Relaxed structures: amorphous As37Se63

A learned potential made each cell by melting and quenching, and set its density. DFT then relaxed only the atoms.

A cell of the glass (As30Se51), relaxed in r2SCAN-D3:
81
Lattice="13.4878 0 0 0 13.4878 0 0 0 13.4878" pbc="T T T"
As 7.295 3.958 0.141
Se 2.51 5.128 0.222
Se 12.436 6.527 0.157
Se 6.974 10.198 0.262
Se 5.5 6.746 0.724
Se 12.03 0.633 0.807
As 11.407 11.752 0.917
Se 5.739 2.4 1.166
Se 0.117 10.929 1.445
Se 8.71 0.608 1.725
As 0.603 5.615 1.67
Se 3.908 11.073 2.119
Se 1.2 7.813 2.449
As 10.773 1.194 2.764
As 7.076 1.741 3.069
As 5.612 9.61 3.095
As 0.179 12.56 3.302
Se 9.604 7.284 3.607
Se 7.411 11.1 3.616
Se 8.416 3.694 3.658
Se 1.795 3.496 3.856
Se 11.08 9.034 4.023
Se 11.34 12.64 3.986
Se 2.711 7.115 4.1
Se 5.099 4.97 4.588
As 3.949 2.845 4.693
Se 12.656 5.747 4.68
Se 7.812 7.554 5.107
Se 0.839 11.08 5.068
As 13.006 8.131 5.198
As 1.421 5.343 5.363
Se 4.762 9.759 5.363
As 7.004 3.907 5.599
As 6.676 11.086 5.936
Se 11.903 2.479 5.971
Se 5.395 13.123 6.12
Se 8.955 0.403 6.471
Se 8.012 5.824 6.661
As 1.775 1.17 6.762
Se 13.109 12.389 6.844
As 9.772 2.642 7.111
Se 3.577 2.803 7.076
Se 0.171 2.948 7.424
Se 11.974 8.298 7.375
As 6.836 0.873 7.55
Se 3.699 6.884 7.522
As 2.222 8.778 7.859
Se 9.562 10.566 8.404
As 0.295 7.293 8.569
Se 2.565 0.071 8.74
Se 5.71 9.57 8.91
As 0.716 11.989 8.926
As 5.419 7.222 9.122
Se 10.4 2.456 9.391
As 9.494 12.819 9.37
Se 12.388 13.421 9.405
Se 7.012 12.967 9.529
Se 8.629 7.485 9.601
Se 6.398 3.289 9.884
As 7.965 9.795 9.967
As 2.5 9.194 10.315
As 8.695 3.94 10.416
Se 11.307 5.726 10.437
Se 0.178 8.62 10.592
As 1.05 1.88 10.909
Se 3.506 6.995 10.861
As 10.284 7.725 11.309
Se 5.97 4.734 11.693
As 13.369 5.398 11.735
Se 9.361 12.273 11.757
Se 3.277 2.215 11.953
Se 11.435 11.162 12.08
Se 0.873 13.285 12.098
Se 4.626 12.554 12.178
Se 8.84 2.592 12.413
Se 12.988 3.132 12.423
As 6.871 8.024 12.655
As 2.93 0.319 13.345
Se 8.964 7.13 13.35
As 3.319 7.338 13.398
As 4.595 10.484 13.367

A cell of the glass (As30Se51), relaxed in r2SCAN-D3:
81
Lattice="13.4878 0 0 0 13.4878 0 0 0 13.4878" pbc="T T T"
Se 3.329 8.827 0.122
Se 12.263 9.288 0.241
Se 0.121 2 0.259
Se 2.015 12.367 0.329
Se 3.507 2.458 0.448
As 13.228 13.099 0.364
Se 11.374 2.666 0.512
As 2.733 6.507 0.492
As 5.749 8.625 0.505
As 7.26 12.107 0.939
As 5.743 1.8 0.996
Se 0.434 6.674 1.342
As 9.304 5.405 1.641
Se 8.86 10.627 2.026
Se 6.251 3.811 2.187
Se 5.261 11.884 2.25
Se 8.51 3.282 2.561
Se 7.544 6.824 2.554
Se 0.258 12.561 2.697
Se 3.367 6.042 2.829
As 1.283 4.867 2.875
As 4.777 0.621 2.99
As 1.034 1.258 3.314
Se 11.049 5.77 3.261
Se 10.053 0.095 3.448
As 10.561 8.124 3.468
Se 12.489 2.512 3.768
Se 3.693 9.426 3.779
As 1.41 8.813 4.349
As 9 11.55 4.26
As 8.319 7.949 4.513
Se 6.469 0.863 4.654
As 11.396 11.013 4.912
Se 0.429 5.461 5.08
As 11.246 1.137 5.295
As 3.551 11.241 5.349
Se 11.75 8.648 5.491
Se 1.603 0.584 5.553
As 2.949 2.585 5.611
Se 9.716 2.892 5.83
Se 5.694 4.371 5.789
Se 1.23 10.735 5.794
Se 1.951 7.022 5.896
Se 8.858 6.335 6.192
As 5.282 2.061 6.371
Se 4.607 9.762 6.952
Se 10.835 11.758 7.121
Se 7.157 7.058 7.647
As 10.98 3.75 7.715
As 9.309 9.97 7.772
Se 8.099 0.841 8.024
Se 2.626 3.023 7.954
As 5.985 4.993 8.091
Se 4.103 6.46 8.513
Se 3.023 0.733 8.618
Se 11.825 1.723 8.724
Se 10.865 8.407 8.879
As 6.757 12.527 8.931
Se 4.012 10.715 9.01
Se 9.111 4.21 9.118
Se 2.001 9.368 9.087
Se 8.517 10.995 9.764
As 7.656 2.189 9.979
Se 12.615 3.02 10.47
Se 12.686 11.099 10.487
As 2.069 0.94 10.82
As 3.661 6.263 10.859
Se 0.295 7.404 10.911
Se 6.358 0.016 11.01
Se 2.301 4.264 11.092
Se 10.09 8.452 11.079
As 1.078 9.713 11.258
Se 9.277 1.488 11.601
As 3.882 2.519 11.557
Se 2.957 12.332 11.596
As 10.57 3.471 11.767
Se 5.648 5.384 11.915
Se 6.675 7.493 12.047
As 11.035 10.615 12.082
As 12.067 7.217 12.537
Se 6.541 10.541 12.747

A cell of the glass (As30Se51), relaxed in r2SCAN-D3:
81
Lattice="13.4878 0 0 0 13.4878 0 0 0 13.4878" pbc="T T T"
Se 7.346 4.836 0.019
Se 9.915 7.187 0.074
Se 11.839 10.584 0.226
Se 1.329 3.963 0.825
As 5.239 10.994 0.775
Se 4.588 2.355 1.001
Se 3.761 6.332 1.072
Se 3.22 12.206 1.148
As 0.431 7.756 1.471
Se 12.066 1.916 1.737
Se 0.082 10.127 1.816
Se 8.678 0.613 2.089
Se 8.786 10.535 2.065
Se 12.051 6.699 2.641
As 9.987 2.503 2.811
As 10.024 12.333 3.109
As 5.232 1.512 3.156
Se 3.663 9.003 3.247
As 1.677 7.774 3.62
Se 2.237 5.451 3.734
Se 6.669 3.48 3.823
As 13.134 1.914 3.938
As 7.204 10.773 3.887
Se 0.262 13.072 3.967
Se 3.059 1.919 4.091
Se 7.427 8.454 4.535
As 2.493 13.142 4.816
Se 10.913 1.715 4.923
As 12.687 7.177 4.92
Se 5.656 5.133 5.099
Se 8.839 12.02 5.179
Se 0.428 5.082 5.29
As 3.792 9.843 5.556
Se 1.383 10.024 5.803
Se 10.693 6.39 5.959
As 5.933 1.104 6.4
As 2.967 3.631 6.751
As 6.682 8.758 6.794
Se 8.51 3.658 6.924
Se 4.387 7.914 6.894
Se 11.678 10.109 6.939
Se 5.681 12.293 7.038
Se 0.983 2.137 7.13
Se 2.021 0.075 7.197
As 6.509 4.889 7.467
Se 7.973 1.46 7.612
Se 7.833 6.94 7.826
As 11.065 7.885 7.845
Se 4.612 2.35 7.993
As 0.318 9.881 8.01
Se 13.415 7.496 8.264
Se 3.02 5.23 8.581
Se 11.065 2.035 8.833
As 5.436 12.253 9.456
Se 3.472 10.85 9.6
As 1.039 4.747 9.848
Se 6.916 10.389 9.838
As 9.668 3.49 10.204
Se 12.326 0.765 10.346
Se 11.051 5.487 10.377
Se 9.007 12.923 10.47
Se 1.955 2.733 10.847
Se 10.471 9.11 10.778
Se 1.93 12.2 10.77
Se 5.209 6.677 11.134
As 6.867 4.881 11.15
As 9.321 6.995 11.245
Se 5.841 2.651 11.267
Se 1.459 6.356 11.578
As 7.981 11.247 11.843
As 10.658 0.247 12.005
Se 10.016 2.527 12.403
As 0.258 2.681 12.559
As 2.987 13.478 12.566
As 11.812 8.437 12.678
Se 4.231 9.434 12.745
Se 6.212 12.643 12.745
As 2.988 4.866 12.812
Se 0.723 0.378 13.264
As 5.513 7.502 13.357
As 6.771 2.43 13.466

A cell of the glass (As30Se51), relaxed in r2SCAN-D3:
81
Lattice="13.4878 0 0 0 13.4878 0 0 0 13.4878" pbc="T T T"
As 10.586 7.299 0.049
Se 9.448 11.727 0.051
Se 6.833 1.076 0.201
As 3.196 6.773 0.285
Se 0.925 6.175 0.786
As 7.52 3.175 1.171
As 0.984 12.49 1.175
Se 1.268 10.093 1.382
Se 9.685 2.228 1.588
Se 4.498 5.406 1.804
Se 3.267 1.772 1.927
Se 9.243 8.27 1.916
Se 12.955 2.955 1.975
As 10.917 4.248 2.042
Se 12.235 12.674 2.165
As 5.67 7.371 2.542
As 1.068 4.608 2.636
Se 7.919 6.468 2.702
Se 2.517 13.222 2.895
Se 6.644 3.362 3.474
As 0.348 9.757 3.578
Se 13.14 5.983 4.027
As 1.461 7.593 4.013
Se 10.271 4.52 4.389
Se 12.654 12.763 4.455
As 8.685 2.695 4.589
Se 2.361 10.657 4.613
As 11.675 1.429 4.797
Se 5.073 7.538 4.901
Se 5.196 12.193 5.232
Se 10.989 8.284 5.427
Se 8.336 10.317 5.645
As 3.389 2.395 5.717
As 8.605 7.932 5.802
Se 13.282 2.907 5.883
As 5.309 5.317 5.857
Se 2.993 4.753 6.225
As 6.336 0.595 6.273
Se 1.217 7.8 6.415
Se 1.421 1.463 6.749
Se 10.513 0.535 6.75
Se 8.076 3.454 6.788
As 6.294 10.751 6.832
As 2.117 10.003 6.922
Se 0.108 11.263 7.375
Se 4.632 1.641 7.621
As 11.215 8.317 7.821
As 10.156 2.632 7.855
Se 6.08 5.987 8.045
Se 7.211 12.687 8.038
Se 12.409 6.242 8.13
Se 8.941 7.571 8.185
Se 4.525 7.686 8.574
Se 0.984 4.154 9.389
As 13.098 10.451 9.593
Se 8.913 1.786 9.712
Se 3.876 12.008 9.837
Se 10.948 5.388 9.858
Se 1.5 8.942 9.989
As 1.397 1.913 10.248
Se 10.517 11.916 10.194
As 12.377 1.806 10.306
Se 7.175 10.2 10.254
As 4.326 7.794 10.942
As 12.687 4.162 11.002
Se 0.572 12.112 11.058
As 5.914 12.039 11.171
As 2.524 10.706 11.323
Se 9.334 3.736 11.446
Se 10.012 8.56 11.529
Se 3.302 5.709 11.628
As 9.676 0.047 11.804
Se 6.366 7.112 11.999
As 11.09 10.622 12.196
Se 5.303 2.206 12.316
Se 11.836 0.984 12.475
As 7.3 9.349 12.482
Se 1.693 2.489 12.584
Se 8.948 5.641 12.972
Se 5.345 10.751 13.129
As 3.424 0.953 13.165

A cell of the glass (As30Se51), relaxed in r2SCAN-D3:
81
Lattice="13.4878 0 0 0 13.4878 0 0 0 13.4878" pbc="T T T"
As 1.654 3.777 0.327
Se 9.821 1.558 0.442
As 5.939 4.764 0.548
Se 2.517 12.792 0.473
Se 1.511 6.157 0.609
As 7.38 1.573 0.675
Se 3.63 9.252 0.924
Se 9.61 4.921 1.129
Se 4.011 3.275 1.224
As 12.934 5.832 1.871
Se 8.615 6.924 1.894
As 3.421 11.311 2.153
Se 12.249 8.102 2.299
Se 7.376 2.957 2.564
Se 8.659 11.461 2.671
Se 11.963 12.438 2.715
As 3.163 7.849 2.944
Se 5.036 6.405 3.019
Se 13.084 2.431 3.142
Se 1.334 10.852 3.326
Se 6.562 12.258 3.261
As 9.895 13.352 3.529
As 4.232 3.845 3.647
Se 3.422 1.287 3.789
As 0.123 0.237 3.853
As 9.131 6.628 4.205
Se 2.185 4.953 4.305
Se 11.394 7.715 4.409
Se 4.258 9.289 4.553
Se 10.326 2.796 5
Se 7.855 8.533 4.959
As 0.881 3.138 5.141
As 2.429 10.523 5.457
As 8.142 1.872 5.635
Se 6.368 11.679 5.563
Se 6.836 3.895 5.924
Se 10.014 12.529 5.865
Se 3.298 0.533 5.997
As 12.504 10.096 6.038
Se 0.978 8.654 6.092
As 12.174 0.063 6.202
Se 12.94 4.785 6.167
As 5.639 0.267 6.557
Se 4.998 6.475 6.724
As 11.098 3.533 7.13
As 6.868 7.98 7.08
Se 13.402 11.927 7.443
Se 11.094 8.988 7.666
Se 8.695 6.518 7.771
Se 12.247 1.582 8.027
Se 8.451 1.73 8.049
As 6.634 3.323 8.24
Se 2.285 5.579 8.537
As 12.831 7.554 8.52
As 5.044 12.382 8.608
Se 7.147 11.244 8.931
As 4.437 6.519 9.095
As 2.016 9.865 9.176
Se 7.718 5.203 9.409
Se 11.324 6.246 9.87
Se 4.066 8.796 9.906
As 12.921 4.472 10.227
Se 5.517 0.487 10.35
Se 0.246 8.779 10.414
Se 2.285 11.818 10.57
As 1.557 5.679 10.829
As 7.178 12.334 11.104
As 11.194 12.534 11.267
Se 9.912 1.08 11.627
Se 2.459 3.55 11.569
Se 8.98 9.718 11.747
Se 6.894 7.404 12.039
Se 6.736 3.161 12.392
Se 12.255 3.845 12.468
Se 4.846 6.354 12.484
Se 5.599 11.098 12.465
As 1.059 11.429 12.614
Se 13.042 13.332 12.556
Se 10.646 10.9 12.943
As 11.484 5.928 13.388
As 7.138 9.489 13.356

A cell of the glass (As30Se51), relaxed in r2SCAN-D3:
81
Lattice="13.4878 0 0 0 13.4878 0 0 0 13.4878" pbc="T T T"
Se 5.737 10.09 0.534
Se 3.281 0.503 0.688
As 11.44 7.578 0.782
Se 8.973 1.589 0.94
Se 9.99 9.501 1.034
As 5.631 0.133 1.209
As 13.405 4.942 1.234
Se 13.261 2.543 1.266
As 9.958 12.956 1.53
Se 2.061 10.654 1.941
Se 5.624 2.347 2.215
As 0.777 8.644 2.188
Se 2.644 7.112 2.257
As 7.113 10.587 2.416
Se 10.616 4.314 2.96
As 9.344 2.246 3.227
As 1.436 5.255 3.221
Se 5.391 12.189 3.152
Se 10.976 0.473 3.476
Se 6.418 8.593 3.55
Se 1.396 0.479 3.799
Se 12.322 10.851 3.913
As 0.962 11.53 3.901
As 4.91 1.631 4.385
Se 7.41 5.103 4.439
Se 10.079 7.591 4.408
Se 13.47 6.444 4.743
As 9.761 5.274 5.02
Se 2.735 10.508 5.183
Se 4.285 3.816 5.253
As 7.969 8.295 5.37
Se 6.995 1.303 5.603
Se 8.568 10.62 5.582
Se 12.383 2.569 5.685
Se 0.974 1.319 5.885
As 6.094 12.697 6.407
As 6.261 4.361 6.456
As 10.717 10.434 6.652
As 0.917 5.298 6.809
Se 10.8 12.877 6.807
Se 3.907 0.054 7.115
Se 13.374 8.931 7.153
Se 5.124 6.344 7.26
Se 4.895 9.832 7.326
As 1.86 7.546 7.366
As 2.977 11.335 7.445
Se 9.685 2.826 8.089
As 12.137 2.771 8.127
Se 12.288 5.284 8.078
As 0.247 12.279 8.605
Se 7.108 12.689 8.593
As 6.73 10.324 8.824
Se 10.219 9.625 8.899
Se 11.508 13.162 9.016
Se 5.28 2.64 9.343
Se 1.993 4.295 9.355
Se 6.15 6.287 9.352
As 12.418 8.761 9.364
Se 1.331 0.636 9.742
Se 2.14 7.387 9.776
Se 9.052 2.268 10.263
As 0.118 5.17 10.446
As 3.435 13.111 10.431
Se 2.201 9.698 10.501
As 0 10.71 10.517
As 4.832 4.668 10.603
Se 5.521 10.357 10.872
As 8.615 4.569 10.958
Se 12.411 3.17 11.235
Se 4.58 1.535 11.324
Se 10.921 6.683 12.112
Se 8.583 11.754 12.13
Se 6.61 4.509 12.26
As 7.352 9.672 12.271
As 10.722 10.71 12.546
As 0.868 2.577 12.572
Se 2.757 12.302 12.636
Se 9.808 4.789 13.023
Se 1.72 4.814 13.072
Se 13.467 8.521 13.386
Se 11.766 12.689 13.422
